Relaxed surfaces of Sc5Sb4Te (Immm)

Miller indices refer to the conventional cell with roughly a = 4.2 Å, b = 5.9 Å, c = 20.8 Å. A slab's termination, or an adsorbate's site, needn't be the most stable one. Unless it was free, the lattice is the bulk crystal's, which may come from another functional.

A (010) slab with H added as an adsorbate (1 H, 24 Sb, 30 Sc and 6 Te atoms), relaxed in RPBE with the first 40 atoms held:
61
Lattice="8.4148 0 0 0 21.0482 0 0 0 20.8421" pbc="T T F"
Sb 2.104 6.289 6.043
Sb 6.311 6.289 6.043
Te 2.104 10.524 6.044
Te 6.311 10.524 6.044
Sb 2.104 14.76 6.043
Sb 6.311 14.76 6.043
Sb 2.104 2.088 6.08
Sb 6.311 2.088 6.08
Sb 2.104 18.961 6.08
Sb 6.311 18.961 6.08
Sc 0 0 6.315
Sc 4.207 0 6.315
Sc 0 4.172 6.334
Sc 4.207 4.172 6.334
Sc 0 16.876 6.334
Sc 4.207 16.876 6.334
Sc 0 8.29 6.36
Sc 4.207 8.29 6.36
Sc 0 12.758 6.36
Sc 4.207 12.758 6.36
Te 0 0 9.171
Te 4.207 0 9.171
Sc 2.104 2.187 9.171
Sc 6.311 2.187 9.171
Sb 0 4.229 9.171
Sb 4.207 4.229 9.171
Sc 2.104 6.321 9.171
Sc 6.311 6.321 9.171
Sb 0 8.434 9.171
Sb 4.207 8.434 9.171
Sc 2.104 10.524 9.171
Sc 6.311 10.524 9.171
Sb 0 12.614 9.171
Sb 4.207 12.614 9.171
Sc 2.104 14.727 9.171
Sc 6.311 14.727 9.171
Sb 0 16.819 9.171
Sb 4.207 16.819 9.171
Sc 2.104 18.861 9.171
Sc 6.311 18.861 9.171
Sc 0 4.15 12.011
Sc 4.207 4.172 12.015
Sc 0 8.278 11.995
Sc 4.207 12.744 11.989
Sc 0 12.754 11.982
Sc 0 16.866 12.011
Sc 4.207 16.874 12.011
Sc 0 21.041 12.029
Sc 4.207 21.036 12.029
Sc 4.207 8.305 12.225
Te 2.068 10.559 12.24
Te 6.347 10.559 12.24
Sb 2.109 2.073 12.256
Sb 6.306 2.073 12.256
Sb 2.076 6.254 12.263
Sb 6.339 6.254 12.263
Sb 2.109 14.76 12.293
Sb 6.306 14.76 12.293
Sb 2.102 18.954 12.261
Sb 6.313 18.954 12.261
H 4.207 8.635 14.026

A (010) slab with H added as an adsorbate (1 H, 24 Sb, 30 Sc and 6 Te atoms), relaxed in RPBE with the first 40 atoms held:
61
Lattice="8.4148 0 0 0 21.0482 0 0 0 20.8421" pbc="T T F"
Sb 2.104 6.289 6.043
Sb 6.311 6.289 6.043
Te 2.104 10.524 6.044
Te 6.311 10.524 6.044
Sb 2.104 14.76 6.043
Sb 6.311 14.76 6.043
Sb 2.104 2.088 6.08
Sb 6.311 2.088 6.08
Sb 2.104 18.961 6.08
Sb 6.311 18.961 6.08
Sc 0 0 6.315
Sc 4.207 0 6.315
Sc 0 4.172 6.334
Sc 4.207 4.172 6.334
Sc 0 16.876 6.334
Sc 4.207 16.876 6.334
Sc 0 8.29 6.36
Sc 4.207 8.29 6.36
Sc 0 12.758 6.36
Sc 4.207 12.758 6.36
Te 0 0 9.171
Te 4.207 0 9.171
Sc 2.104 2.187 9.171
Sc 6.311 2.187 9.171
Sb 0 4.229 9.171
Sb 4.207 4.229 9.171
Sc 2.104 6.321 9.171
Sc 6.311 6.321 9.171
Sb 0 8.434 9.171
Sb 4.207 8.434 9.171
Sc 2.104 10.524 9.171
Sc 6.311 10.524 9.171
Sb 0 12.614 9.171
Sb 4.207 12.614 9.171
Sc 2.104 14.727 9.171
Sc 6.311 14.727 9.171
Sb 0 16.819 9.171
Sb 4.207 16.819 9.171
Sc 2.104 18.861 9.171
Sc 6.311 18.861 9.171
Sc 8.407 0.103 12.032
Sc 8.406 4.078 12.01
Sc 4.218 4.329 12.003
Sc 0.003 8.343 11.98
Sc 4.205 8.275 11.981
Sc 4.209 12.758 11.981
Sc 8.414 12.763 11.98
Sc 0.002 16.84 12.005
Sc 4.205 16.891 12.007
Sc 4.216 20.902 12.021
Sb 2.281 2.092 12.228
Sb 6.161 2.091 12.241
Sb 2.06 6.307 12.302
Sb 6.359 6.313 12.302
Te 2.114 10.531 12.302
Te 6.304 10.53 12.301
Sb 2.113 14.752 12.301
Sb 6.303 14.754 12.301
Sb 2.059 18.945 12.266
Sb 6.359 18.94 12.265
H 0.145 2.081 12.764

A (010) slab with OH added as an adsorbate (1 H, 1 O, 24 Sb, 30 Sc and 6 Te atoms), relaxed in RPBE with the first 40 atoms held:
62
Lattice="8.4148 0 0 0 21.0482 0 0 0 20.8421" pbc="T T F"
Sb 2.104 6.289 6.043
Sb 6.311 6.289 6.043
Te 2.104 10.524 6.044
Te 6.311 10.524 6.044
Sb 2.104 14.76 6.043
Sb 6.311 14.76 6.043
Sb 2.104 2.088 6.08
Sb 6.311 2.088 6.08
Sb 2.104 18.961 6.08
Sb 6.311 18.961 6.08
Sc 0 0 6.315
Sc 4.207 0 6.315
Sc 0 4.172 6.334
Sc 4.207 4.172 6.334
Sc 0 16.876 6.334
Sc 4.207 16.876 6.334
Sc 0 8.29 6.36
Sc 4.207 8.29 6.36
Sc 0 12.758 6.36
Sc 4.207 12.758 6.36
Te 0 0 9.171
Te 4.207 0 9.171
Sc 2.104 2.187 9.171
Sc 6.311 2.187 9.171
Sb 0 4.229 9.171
Sb 4.207 4.229 9.171
Sc 2.104 6.321 9.171
Sc 6.311 6.321 9.171
Sb 0 8.434 9.171
Sb 4.207 8.434 9.171
Sc 2.104 10.524 9.171
Sc 6.311 10.524 9.171
Sb 0 12.614 9.171
Sb 4.207 12.614 9.171
Sc 2.104 14.727 9.171
Sc 6.311 14.727 9.171
Sb 0 16.819 9.171
Sb 4.207 16.819 9.171
Sc 2.104 18.861 9.171
Sc 6.311 18.861 9.171
Sc 4.206 0.007 12.027
Sc 8.413 0.011 12.026
Sc 4.206 4.174 12.007
Sc 8.413 4.166 12.007
Sc 4.205 8.263 11.981
Sc 8.412 8.292 11.985
Sc 4.204 12.785 11.986
Sc 4.205 16.9 12.009
Sc 8.413 16.887 12.007
Te 2.147 10.479 12.23
Te 6.261 10.478 12.228
Sb 2.129 14.801 12.239
Sb 6.282 14.801 12.24
Sb 2.104 2.09 12.261
Sb 6.308 2.09 12.261
Sb 2.094 6.278 12.296
Sb 6.317 6.278 12.296
Sb 2.099 18.975 12.257
Sb 6.313 18.975 12.257
Sc 8.412 12.73 12.515
O 8.397 12.612 14.374
H 8.304 12.951 15.272

A (105) slab with H added as an adsorbate (1 H, 12 Sb, 15 Sc and 3 Te atoms), relaxed in RPBE with the first 20 atoms held:
31
Lattice="5.9421 0 0 -2.971 14.8793 0 0 0 20.9991" pbc="T T F"
Sb 2.971 0.024 6.132
Sb 0 2.96 6.117
Sb 2.971 5.972 6.137
Sb 2.971 11.884 6.126
Te 0 8.917 6.172
Sc 2.971 2.984 6.397
Sc 0 5.855 6.404
Sc 0 11.996 6.428
Sc 2.971 14.865 6.402
Sc 2.971 8.935 6.46
Sc 2.971 0.013 9.249
Sc 0 2.916 9.192
Sb 2.971 2.995 9.233
Te 0 5.957 9.25
Sc 2.971 5.957 9.25
Sb 2.971 14.869 9.244
Sb 2.971 8.918 9.266
Sc 0 8.997 9.307
Sb 0 11.923 9.255
Sc 2.971 11.9 9.25
Sc 2.971 3.005 12.053
Sc 2.971 8.939 12.115
Sc 0 11.952 12.105
Sc 2.971 14.809 12.078
Te 0 2.956 12.283
Sb 2.971 5.953 12.278
Sb 0 9.006 12.343
Sb 2.971 0.046 12.363
Sc 0 6.037 12.436
Sb 2.971 11.903 12.354
H 0 5.817 14.241

A (105) slab with H added as an adsorbate (1 H, 12 Sb, 15 Sc and 3 Te atoms), relaxed in RPBE with the first 20 atoms held:
31
Lattice="5.9421 0 0 -2.971 14.8793 0 0 0 20.9991" pbc="T T F"
Sb 2.971 0.024 6.132
Sb 0 2.96 6.117
Sb 2.971 5.972 6.137
Sb 2.971 11.884 6.126
Te 0 8.917 6.172
Sc 2.971 2.984 6.397
Sc 0 5.855 6.404
Sc 0 11.996 6.428
Sc 2.971 14.865 6.402
Sc 2.971 8.935 6.46
Sc 2.971 0.013 9.249
Sc 0 2.916 9.192
Sb 2.971 2.995 9.233
Te 0 5.957 9.25
Sc 2.971 5.957 9.25
Sb 2.971 14.869 9.244
Sb 2.971 8.918 9.266
Sc 0 8.997 9.307
Sb 0 11.923 9.255
Sc 2.971 11.9 9.25
Sc 3.358 2.733 12.137
Te 0.337 3.141 12.147
Sc 0.024 6.082 12.097
Sc 2.979 8.927 12.114
Sc -0.037 11.855 12.096
Sc 5.488 0.062 12.152
Sb -0.423 14.735 12.2
Sb 3.02 5.887 12.323
Sb 0.006 8.936 12.391
Sb 2.908 11.915 12.368
H 4.389 1.401 13.221

A (105) slab with OH added as an adsorbate (1 H, 1 O, 12 Sb, 15 Sc and 3 Te atoms), relaxed in RPBE with the first 20 atoms held:
32
Lattice="5.9421 0 0 -2.971 14.8793 0 0 0 20.9991" pbc="T T F"
Sb 2.971 0.024 6.132
Sb 0 2.96 6.117
Sb 2.971 5.972 6.137
Sb 2.971 11.884 6.126
Te 0 8.917 6.172
Sc 2.971 2.984 6.397
Sc 0 5.855 6.404
Sc 0 11.996 6.428
Sc 2.971 14.865 6.402
Sc 2.971 8.935 6.46
Sc 2.971 0.013 9.249
Sc 0 2.916 9.192
Sb 2.971 2.995 9.233
Te 0 5.957 9.25
Sc 2.971 5.957 9.25
Sb 2.971 14.869 9.244
Sb 2.971 8.918 9.266
Sc 0 8.997 9.307
Sb 0 11.923 9.255
Sc 2.971 11.9 9.25
Sc 2.972 2.985 12.046
Sc 2.971 8.928 12.108
Sc -0.001 11.928 12.106
Sc 2.971 14.791 12.078
Te 0.001 2.952 12.283
Sb 2.97 5.938 12.263
Sb -0.001 8.981 12.339
Sb 2.971 0.029 12.37
Sb 2.97 11.889 12.356
Sc -0.005 6.028 12.876
O -0.026 5.929 14.737
H -0.546 6.074 15.537

A (105) slab (12 Sb, 15 Sc and 3 Te atoms), relaxed in RPBE with the first 20 atoms held:
30
Lattice="5.9421 0 0 -2.971 14.8793 0 0 0 20.9991" pbc="T T F"
Sb 2.971 0.024 6.132
Sb 0 2.96 6.117
Sb 2.971 5.972 6.137
Sb 2.971 11.884 6.126
Te 0 8.917 6.172
Sc 2.971 2.984 6.397
Sc 0 5.855 6.404
Sc 0 11.996 6.428
Sc 2.971 14.865 6.402
Sc 2.971 8.935 6.46
Sc 2.971 0.013 9.249
Sc 0 2.916 9.192
Sb 2.971 2.995 9.233
Te 0 5.957 9.25
Sc 2.971 5.957 9.25
Sb 2.971 14.869 9.244
Sb 2.971 8.918 9.266
Sc 0 8.997 9.307
Sb 0 11.923 9.255
Sc 2.971 11.9 9.25
Sc 2.97 2.972 12.041
Sc -0.001 6.055 12.094
Sc 2.971 8.929 12.104
Sc 0 11.926 12.099
Sc 2.971 14.794 12.071
Te -0.001 2.993 12.329
Sb 2.971 0.025 12.378
Sb 2.97 5.939 12.36
Sb 0 8.95 12.382
Sb 2.971 11.886 12.369

A (010) slab with N added as an adsorbate (1 N, 24 Sb, 30 Sc and 6 Te atoms), relaxed in RPBE with the first 40 atoms held:
61
Lattice="8.4148 0 0 0 21.0482 0 0 0 20.8421" pbc="T T F"
Sb 2.104 6.289 6.043
Sb 6.311 6.289 6.043
Te 2.104 10.524 6.044
Te 6.311 10.524 6.044
Sb 2.104 14.76 6.043
Sb 6.311 14.76 6.043
Sb 2.104 2.088 6.08
Sb 6.311 2.088 6.08
Sb 2.104 18.961 6.08
Sb 6.311 18.961 6.08
Sc 0 0 6.315
Sc 4.207 0 6.315
Sc 0 4.172 6.334
Sc 4.207 4.172 6.334
Sc 0 16.876 6.334
Sc 4.207 16.876 6.334
Sc 0 8.29 6.36
Sc 4.207 8.29 6.36
Sc 0 12.758 6.36
Sc 4.207 12.758 6.36
Te 0 0 9.171
Te 4.207 0 9.171
Sc 2.104 2.187 9.171
Sc 6.311 2.187 9.171
Sb 0 4.229 9.171
Sb 4.207 4.229 9.171
Sc 2.104 6.321 9.171
Sc 6.311 6.321 9.171
Sb 0 8.434 9.171
Sb 4.207 8.434 9.171
Sc 2.104 10.524 9.171
Sc 6.311 10.524 9.171
Sb 0 12.614 9.171
Sb 4.207 12.614 9.171
Sc 2.104 14.727 9.171
Sc 6.311 14.727 9.171
Sb 0 16.819 9.171
Sb 4.207 16.819 9.171
Sc 2.104 18.861 9.171
Sc 6.311 18.861 9.171
Sc 0.055 0.041 12.02
Sc 4.152 0.041 12.02
Sc 0.007 4.154 12.006
Sc 4.2 4.155 12.006
Sc 4.274 8.221 11.979
Sc 8.348 8.221 11.979
Sc 4.428 16.974 12.004
Sc 8.194 16.973 12.004
Sc 0.325 12.78 12.119
Sc 3.881 12.78 12.12
Sb 6.311 2.082 12.242
Te 2.104 10.224 12.202
Sb 2.103 15.248 12.238
Sb 2.103 18.944 12.211
Sb 2.104 2.106 12.284
Sb 6.311 6.208 12.321
Sb 2.104 6.253 12.272
Te 6.311 10.505 12.255
Sb 6.311 14.685 12.286
Sb 6.311 19.121 12.31
N 2.103 13.216 12.902

A (010) slab with N added as an adsorbate (1 N, 24 Sb, 30 Sc and 6 Te atoms), relaxed in RPBE with the first 40 atoms held:
61
Lattice="8.4148 0 0 0 21.0482 0 0 0 20.8421" pbc="T T F"
Sb 2.104 6.289 6.043
Sb 6.311 6.289 6.043
Te 2.104 10.524 6.044
Te 6.311 10.524 6.044
Sb 2.104 14.76 6.043
Sb 6.311 14.76 6.043
Sb 2.104 2.088 6.08
Sb 6.311 2.088 6.08
Sb 2.104 18.961 6.08
Sb 6.311 18.961 6.08
Sc 0 0 6.315
Sc 4.207 0 6.315
Sc 0 4.172 6.334
Sc 4.207 4.172 6.334
Sc 0 16.876 6.334
Sc 4.207 16.876 6.334
Sc 0 8.29 6.36
Sc 4.207 8.29 6.36
Sc 0 12.758 6.36
Sc 4.207 12.758 6.36
Te 0 0 9.171
Te 4.207 0 9.171
Sc 2.104 2.187 9.171
Sc 6.311 2.187 9.171
Sb 0 4.229 9.171
Sb 4.207 4.229 9.171
Sc 2.104 6.321 9.171
Sc 6.311 6.321 9.171
Sb 0 8.434 9.171
Sb 4.207 8.434 9.171
Sc 2.104 10.524 9.171
Sc 6.311 10.524 9.171
Sb 0 12.614 9.171
Sb 4.207 12.614 9.171
Sc 2.104 14.727 9.171
Sc 6.311 14.727 9.171
Sb 0 16.819 9.171
Sb 4.207 16.819 9.171
Sc 2.104 18.861 9.171
Sc 6.311 18.861 9.171
Sc 4.207 -0.002 12.033
Sc 4.207 3.929 12.007
Sc 4.207 8.591 11.985
Sc 0 12.814 11.983
Sc 4.207 12.763 11.988
Sc 0 16.876 12.006
Sc 4.207 16.868 12.008
Sc 0 20.977 12.029
Sc 0 4.38 12.09
Sc 0 8.05 12.078
Sb 2.042 2.032 12.26
Sb 6.373 2.032 12.26
Sb 2.44 6.29 12.262
Sb 5.975 6.29 12.262
Te 2.052 10.584 12.309
Te 6.363 10.584 12.309
Sb 2.112 14.772 12.303
Sb 6.302 14.772 12.303
Sb 2.117 18.937 12.263
Sb 6.298 18.937 12.263
N 0 6.245 12.824

A (105) slab with N added as an adsorbate (1 N, 12 Sb, 15 Sc and 3 Te atoms), relaxed in RPBE with the first 20 atoms held:
31
Lattice="5.9421 0 0 -2.971 14.8793 0 0 0 20.9991" pbc="T T F"
Sb 2.971 0.024 6.132
Sb 0 2.96 6.117
Sb 2.971 5.972 6.137
Sb 2.971 11.884 6.126
Te 0 8.917 6.172
Sc 2.971 2.984 6.397
Sc 0 5.855 6.404
Sc 0 11.996 6.428
Sc 2.971 14.865 6.402
Sc 2.971 8.935 6.46
Sc 2.971 0.013 9.249
Sc 0 2.916 9.192
Sb 2.971 2.995 9.233
Te 0 5.957 9.25
Sc 2.971 5.957 9.25
Sb 2.971 14.869 9.244
Sb 2.971 8.918 9.266
Sc 0 8.997 9.307
Sb 0 11.923 9.255
Sc 2.971 11.9 9.25
Sc 2.876 9.083 12.102
Sc -0.027 11.909 12.108
Sc 2.936 14.779 12.073
Te -0.286 2.842 12.216
Sc 2.683 3.068 12.165
Sc 0.62 5.801 12.259
Sb 3.565 6.215 12.329
Sb -0.031 8.894 12.328
Sb 2.943 11.924 12.392
Sb -0.056 14.862 12.355
N 2.123 4.771 13.021

A (010) slab with Sb2Sc5Te5 beyond the crystal's formula (30 Sb, 40 Sc and 12 Te atoms), relaxed in r2SCAN+rVV10:
82
Lattice="8.2905 0 0 0 20.7179 0 0 0 29.5345" pbc="T T F"
Te 2.725 12.427 8.767
Te 5.573 12.431 8.754
Te 4.147 0.032 10.166
Te 8.287 0.009 10.178
Sb 4.144 4.133 10.197
Sb 8.289 4.169 10.208
Sb 8.288 8.188 10.204
Sb 4.145 8.337 10.216
Sb 4.145 16.523 10.168
Sb 8.286 16.663 10.156
Sb 0.002 12.414 10.425
Sc 1.947 10.228 10.47
Sc 6.34 10.233 10.465
Sc 1.947 14.61 10.5
Sc 6.34 14.604 10.506
Sc 2.119 18.582 10.502
Sc 6.167 18.579 10.547
Sc 2.05 2.186 10.59
Sc 6.238 2.18 10.599
Sc 2.113 6.196 10.562
Sc 6.175 6.196 10.56
Sc 4.151 0.004 13.2
Sc 8.283 0.009 13.2
Sc 4.147 4.136 13.226
Sc 8.287 4.134 13.227
Sc 0.001 8.206 13.229
Sc 4.142 8.212 13.206
Sc 4.152 16.571 13.209
Sc 8.281 16.584 13.225
Te 2.093 10.377 13.339
Te 6.198 10.377 13.337
Sc 0 12.52 13.297
Sb 2.072 18.661 13.274
Sb 6.216 18.663 13.333
Sb 2.073 2.055 13.39
Sb 6.216 2.056 13.398
Sb 2.074 6.201 13.384
Sb 6.216 6.203 13.383
Sb 2.089 14.509 13.353
Sb 6.201 14.51 13.36
Sc 4.145 12.517 13.481
Sb 0.002 8.303 16.137
Sb 4.145 8.304 16.145
Sc 2.072 18.56 16.053
Sb 0.002 4.156 16.151
Sb 4.144 4.158 16.151
Sb 0.001 12.414 16.201
Sb 0.017 16.567 16.175
Sb 4.129 16.568 16.181
Sc 6.218 18.557 16.237
Te 0.02 20.7 16.197
Te 4.125 20.699 16.196
Sc 2.076 2.147 16.328
Sc 6.217 2.153 16.306
Sc 2.071 6.223 16.308
Sc 6.221 6.225 16.307
Sc 6.226 10.35 16.334
Sc 2.067 10.355 16.335
Sb 4.146 12.416 16.26
Sc 2.065 14.506 16.325
Sc 6.228 14.493 16.309
Sc 4.168 8.173 18.945
Sc 8.27 8.179 18.936
Sc 0.043 4.163 18.975
Sc 4.105 4.163 18.972
Sc 0.051 12.498 18.988
Sc 4.099 12.495 19.032
Sc 4.271 16.467 19.035
Sc 8.169 16.473 19.029
Sc 4.271 0.131 19.065
Sc 8.169 0.126 19.07
Sb 6.215 18.663 19.11
Sb 2.073 2.022 19.319
Sb 6.221 2.171 19.331
Sb 2.074 6.226 19.337
Sb 6.219 6.19 19.327
Te 2.071 10.327 19.369
Te 6.221 10.349 19.356
Sb 6.223 14.413 19.378
Sb 2.072 14.553 19.366
Te 0.645 18.646 20.78
Te 3.493 18.65 20.767

A (010) slab with Sc2Te4 beyond the crystal's formula (32 Sb, 42 Sc and 12 Te atoms), relaxed in r2SCAN+rVV10:
86
Lattice="8.2905 0 0 0 20.7179 0 0 0 29.5345" pbc="T T F"
Te 1.919 10.399 7.268
Te 6.372 10.401 7.268
Sc 4.146 8.99 7.515
Sc 2.023 10.416 10.066
Sc 6.268 10.417 10.065
Sb 0.001 4.09 10.219
Sb 4.145 4.133 10.214
Sb 0 8.219 10.236
Sb 4.145 8.214 10.239
Sb 0 12.525 10.223
Sb 4.145 12.499 10.222
Sb 0 16.596 10.233
Sb 4.145 16.608 10.231
Te 0 0.001 10.284
Te 4.146 20.712 10.282
Sc 2.087 14.519 10.528
Sc 6.204 14.519 10.528
Sc 2.089 2.152 10.631
Sc 6.202 2.155 10.628
Sc 2.015 6.174 10.554
Sc 6.275 6.174 10.554
Sc 2.066 18.551 10.629
Sc 6.225 18.553 10.629
Sc 4.145 12.494 13.149
Sc 0 4.124 13.249
Sc 4.145 4.131 13.24
Sc 0 8.221 13.161
Sc 4.146 8.22 13.191
Te 2.076 10.353 13.18
Te 6.214 10.353 13.181
Sc 0 12.498 13.163
Sc 0.001 0 13.333
Sc 4.144 0 13.335
Sc -0.001 16.586 13.252
Sc 4.146 16.587 13.252
Sb 2.074 2.052 13.431
Sb 6.217 2.053 13.432
Sb 2.076 6.199 13.374
Sb 6.214 6.198 13.373
Sb 2.073 14.519 13.365
Sb 6.218 14.518 13.364
Sb 2.072 18.665 13.437
Sb 6.218 18.666 13.437
Sb 0.001 8.306 16.103
Sb 4.144 8.307 16.104
Sb 0 12.411 16.098
Sb 4.146 12.412 16.098
Sb 0.004 4.161 16.162
Sb 4.142 4.16 16.161
Sc 2.074 10.359 16.2
Sc 6.217 10.359 16.201
Sb 0 16.559 16.171
Sb 4.145 16.558 16.17
Sc 2.072 2.139 16.343
Sc 2.073 6.228 16.294
Sc 6.218 6.234 16.286
Sc 2.072 14.489 16.282
Sc 6.219 14.491 16.282
Te 0.004 0.006 16.353
Te 4.142 0.005 16.354
Sc 6.218 2.138 16.374
Sc 2.073 18.583 16.386
Sc 6.218 18.579 16.371
Sc 0.016 8.204 18.907
Sc 4.129 8.207 18.903
Sc 4.152 12.526 18.905
Sc 8.284 12.524 18.905
Sc 4.203 4.185 18.98
Sc 8.233 4.185 18.981
Sc 0.014 16.558 19.007
Sc 4.131 16.558 19.006
Sb 2.073 2.145 19.295
Sb 6.218 2.14 19.299
Sb 2.073 6.226 19.32
Sb 6.217 6.269 19.316
Te 2.072 10.365 19.253
Te 6.218 10.358 19.25
Sb 2.073 14.469 19.304
Sb 6.218 14.481 19.301
Sb 2.073 18.578 19.312
Sb 6.218 18.552 19.312
Sc 4.195 20.66 19.469
Sc 8.241 20.66 19.469
Sc 2.072 1.368 22.019
Te 4.299 20.678 22.267
Te 8.136 20.676 22.267

A (010) slab with Sb2Sc4Te4 beyond the crystal's formula (26 Sb, 34 Sc and 10 Te atoms), relaxed in r2SCAN+rVV10:
70
Lattice="8.2905 0 0 0 20.7179 0 0 0 26.6076" pbc="T T F"
Sb 2.073 6.371 7.222
Te 6.218 9.936 7.222
Te 2.073 10.643 7.409
Sc 0.312 8.5 7.636
Sc 3.833 8.5 7.636
Sc 2.073 6.192 10.081
Sb 4.164 4.095 10.225
Sb 8.271 4.095 10.225
Sc 6.218 10.408 10.15
Te 0.001 20.699 10.219
Te 4.144 20.699 10.219
Sc 2.073 10.498 10.299
Sb 4.161 12.512 10.292
Sb 8.275 12.512 10.292
Sb 0.008 16.582 10.276
Sb 4.137 16.582 10.276
Sb 4.169 8.293 10.441
Sb 8.267 8.293 10.441
Sc 2.073 2.14 10.486
Sc 6.218 2.134 10.512
Sc 6.218 6.138 10.487
Sc 6.218 14.535 10.508
Sc 6.218 18.545 10.528
Sc 2.073 18.556 10.544
Sc 2.073 14.525 10.632
Sb 2.073 6.192 13.124
Sc 0 0 13.304
Sc 4.145 0 13.304
Sb 2.073 2.045 13.276
Sb 6.218 2.048 13.3
Sc 0.012 4.126 13.268
Sc 4.133 4.126 13.268
Sb 6.218 6.183 13.284
Te 2.073 10.359 13.304
Te 6.218 10.359 13.304
Sc 0.001 12.5 13.251
Sc 4.144 12.5 13.251
Sb 6.218 14.535 13.324
Sc 0.012 16.592 13.34
Sc 4.133 16.592 13.34
Sb 2.073 18.672 13.332
Sb 6.218 18.67 13.307
Sc 0.001 8.217 13.357
Sc 4.144 8.217 13.357
Sb 2.073 14.526 13.484
Sc 2.073 6.193 15.976
Sc 2.073 2.162 16.064
Sc 6.218 2.173 16.079
Sc 6.218 6.183 16.099
Sc 6.218 14.579 16.121
Sc 2.073 18.578 16.121
Sc 6.218 18.584 16.095
Sb 4.169 12.425 16.166
Sb 8.267 12.425 16.166
Sb 0.008 4.136 16.332
Sb 4.137 4.136 16.332
Sb 4.161 8.206 16.316
Sb 8.275 8.206 16.316
Sc 2.073 10.22 16.309
Te 0.001 0.019 16.389
Te 4.144 0.019 16.389
Sb 4.164 16.623 16.383
Sb 8.271 16.623 16.383
Sc 6.218 10.31 16.457
Sc 2.073 14.526 16.527
Sc 0.312 12.218 18.971
Sc 3.833 12.218 18.971
Te 2.073 10.075 19.199
Te 6.218 10.782 19.386
Sb 2.073 14.347 19.385

A (010) slab with Te2 beyond the crystal's formula (16 Sb, 20 Sc and 6 Te atoms), relaxed in r2SCAN+rVV10:
42
Lattice="4.1453 0 0 0 20.7179 0 0 0 29.5345" pbc="T T F"
Te 2.722 12.312 8.248
Sb 4.122 4.07 10.18
Sb 0.019 8.192 10.214
Sb 0.012 16.467 10.181
Te 4.12 20.611 10.161
Sc 2.133 10.238 10.389
Sc 2.122 14.398 10.445
Sc 2.042 2.092 10.488
Sc 2.063 6.138 10.539
Sb 0.076 12.322 10.559
Sc 2.064 18.438 10.569
Sc 4.088 4.044 13.222
Sc 4.082 8.114 13.22
Sc 4.072 16.485 13.228
Sc 4.088 20.609 13.191
Sb 2.015 1.956 13.27
Te 1.981 10.257 13.342
Sb 2.014 6.105 13.372
Sc 3.999 12.422 13.42
Sb 1.97 14.426 13.353
Sb 2.012 18.56 13.374
Sc 1.926 2.063 16.115
Sb 4.042 4.067 16.181
Sb 4.084 8.201 16.16
Sb 4.087 16.464 16.163
Te 4.054 20.616 16.192
Sc 2 6.126 16.307
Sc 2.015 10.25 16.343
Sb 4.088 12.315 16.264
Sc 2.016 14.403 16.313
Sc 2.009 18.473 16.315
Sb 2.148 1.963 18.976
Sc 4.137 8.079 18.966
Sc 4.114 12.451 19.046
Sc 4.135 16.497 18.995
Sc 0.05 4.039 19.09
Sc 0.06 20.597 19.145
Sb 2.091 18.551 19.321
Sb 2.085 6.108 19.353
Te 2.047 10.252 19.373
Sb 2.049 14.429 19.355
Te 0.65 1.954 21.287

A (010) slab with Sc2Te2 beyond the crystal's formula (16 Sb, 22 Sc and 6 Te atoms), relaxed in r2SCAN+rVV10:
44
Lattice="4.1453 0 0 0 20.7179 0 0 0 29.5345" pbc="T T F"
Te 2.073 8.876 7.363
Sc 0 7.228 8.236
Sb 0 4.328 9.907
Te 0 0.027 10.096
Sc 2.073 10.286 10.151
Sb 0 12.376 10.209
Sb 0 16.543 10.2
Sc 2.073 2.256 10.324
Sc 2.073 14.448 10.536
Sc 2.073 18.534 10.538
Sc 2.073 6.226 10.768
Sb 0 8.312 10.755
Sb 2.073 2.079 13.099
Sc 0 4.152 13.089
Sc 0 0.014 13.153
Sc 0 12.467 13.236
Sc 0 16.579 13.221
Te 2.073 10.35 13.343
Sb 2.073 18.67 13.343
Sb 2.073 14.497 13.373
Sb 2.073 6.193 13.547
Sc 0 8.214 13.584
Sc 2.073 2.145 15.95
Sb 0 4.166 15.987
Te 0 0.009 16.192
Sb 0 12.407 16.191
Sb 0 16.58 16.161
Sc 2.073 14.498 16.314
Sc 2.073 18.609 16.298
Sc 2.073 6.207 16.445
Sb 0 8.28 16.436
Sc 2.073 10.345 16.382
Sb 2.073 2.047 18.779
Sc 0 4.133 18.767
Sc 0 12.543 18.997
Sc 0 16.629 18.999
Sc 0 8.103 19.211
Sb 2.073 14.534 19.334
Sb 2.073 18.7 19.326
Sc 0 0.073 19.383
Te 2.073 10.332 19.439
Sb 2.073 6.031 19.627
Sc 2.073 3.131 21.298
Te 0 1.483 22.172
